Relaxed surfaces of Na2CdTe2 (Ibam)

Miller indices refer to the conventional cell with roughly a = 7.6 Å, b = 12.4 Å, c = 6.8 Å. A slab's termination, or an adsorbate's site, needn't be the most stable one. Unless it was free, the lattice is the bulk crystal's, which may come from another functional.

A (010) slab (6 Cd, 12 Na and 12 Te atoms), relaxed in r2SCAN+rVV10:
30
Lattice="6.6326 0 0 0 7.436 0 0 0 30.4575" pbc="T T F"
Te 0 2 7.399
Te 3.316 5.436 7.399
Na 3.316 1.135 7.513
Na 0 6.301 7.513
Cd 1.658 3.718 9.002
Cd 4.974 3.718 9.002
Na 0 1.152 10.595
Te 3.316 2.002 10.585
Te 0 5.434 10.585
Na 3.316 6.284 10.595
Na 3.316 2.578 13.634
Na 0 4.858 13.634
Te 0 1.722 13.659
Te 3.316 5.714 13.659
Cd 1.658 0 15.229
Cd 4.974 0 15.229
Te 3.316 1.722 16.798
Na 0 2.578 16.823
Na 3.316 4.858 16.823
Te 0 5.714 16.798
Na 3.316 1.152 19.863
Te 0 2.002 19.873
Te 3.316 5.434 19.873
Na 0 6.284 19.863
Cd 1.658 3.718 21.456
Cd 4.974 3.718 21.456
Na 0 1.135 22.945
Na 3.316 6.301 22.945
Te 3.316 2 23.059
Te 0 5.436 23.059

A (101) slab (6 Cd, 12 Na and 12 Te atoms), relaxed in r2SCAN+rVV10 with the first 10 atoms held:
30
Lattice="7.9662 0 0 -1.7346 7.7751 0 0 0 28.1463" pbc="T T F"
Na -0.049 2.501 12.36
Te 5.265 4.07 12.747
Cd 5.541 6.914 12.836
Te 2.025 0.027 12.924
Na 2.399 5.556 13.312
Na 3.833 2.219 14.835
Te 4.206 7.748 15.222
Cd 0.69 0.861 15.311
Te 0.966 3.705 15.399
Na 6.281 5.274 15.787
Te 2.058 0.497 7.409
Te 5.355 4.477 7.784
Na 2.854 6.646 7.863
Cd 3.191 2.832 7.983
Na -0.34 2.264 8.406
Na -0.591 6.597 9.804
Te 1.547 4.245 10.138
Cd 4.274 5.137 10.304
Te 6.16 0.264 10.46
Na 3.567 1.849 11.044
Na 2.664 5.926 17.103
Te 0.072 7.511 17.686
Cd 1.958 2.638 17.842
Te 4.684 3.53 18.008
Na 6.822 1.178 18.342
Na 6.572 5.511 19.741
Cd 3.04 4.943 20.164
Na 3.377 1.129 20.283
Te 0.876 3.298 20.362
Te 4.173 7.278 20.738

A (211) slab (8 Cd, 16 Na and 16 Te atoms), relaxed in r2SCAN+rVV10 with the first 18 atoms held:
40
Lattice="7.9662 0 0 1.0265 12.2633 0 0 0 26.3588" pbc="T T F"
Cd 2.071 3.862 10.826
Na 1.076 10.666 11.049
Te 3.727 9.075 11.328
Na 6.594 7.487 11.411
Na 6.895 2.812 11.809
Te 1.795 1.224 11.893
Na 5.473 11.896 12.171
Cd 3.451 6.437 12.395
Te 0.736 5.588 12.672
Te 7.548 9.861 13.686
Cd 4.832 9.012 13.964
Na 2.81 3.553 14.188
Na 0.362 0.374 14.549
Te 5.462 1.961 14.466
Na 1.69 7.962 14.948
Te 4.556 6.374 15.031
Na 7.208 4.783 15.309
Cd 6.212 11.587 15.533
Te 3.058 11.781 7.278
Cd 8.619 10.719 7.897
Te 1.219 3.897 8.133
Na 6.651 5.483 8.162
Na 3.797 2.142 8.346
Te 7.669 8.286 8.61
Na 5.191 10.151 8.775
Cd 0.761 1.274 9.127
Na 2.295 6.786 9.285
Te 6.024 0.389 9.468
Te 4.803 4.755 10.515
Te 3.48 10.694 15.844
Te 1.233 2.796 16.891
Na 5.989 8.663 17.074
Cd 6.496 1.912 17.231
Na 3.092 5.298 17.584
Te 0.615 7.163 17.749
Na 3.46 1.044 18.013
Na 1.632 9.966 18.197
Te 7.064 11.552 18.226
Cd 7.63 4.73 18.462
Te 5.225 3.668 19.081

A (121) slab (6 Cd, 12 Na and 12 Te atoms), relaxed in r2SCAN+rVV10 with the first 10 atoms held:
30
Lattice="7.9662 0 0 0.7094 9.9389 0 0 0 25.7521" pbc="T T F"
Na 5.254 2.694 11.343
Na 1.373 5.184 11.282
Cd 3.134 8.091 11.908
Te 4.239 5.614 12.813
Te 8.385 8.1 12.801
Te 7.906 2.94 12.94
Te 3.76 0.454 12.951
Cd 1.044 0.463 13.844
Na 6.891 5.86 14.409
Na 2.806 3.37 14.47
Na 0.815 7.932 7.728
Na 4.173 0.675 7.835
Cd 6.187 3.292 8.354
Te 7.12 0.751 8.56
Te 3.361 3.476 8.821
Te 7.318 5.683 9.053
Te 3.468 8.264 9.099
Cd 4.627 5.807 9.898
Na 1.561 1.321 10.489
Na 6.325 8.798 10.633
Na 6.529 9.695 15.119
Na 2.617 7.233 15.263
Cd 7.518 2.747 15.854
Te 0.71 0.29 16.653
Te 4.827 2.871 16.699
Te 0.817 5.078 16.931
Te 5.025 7.803 17.192
Cd 5.958 5.262 17.398
Na 7.972 7.879 17.917
Na 3.364 0.622 18.024
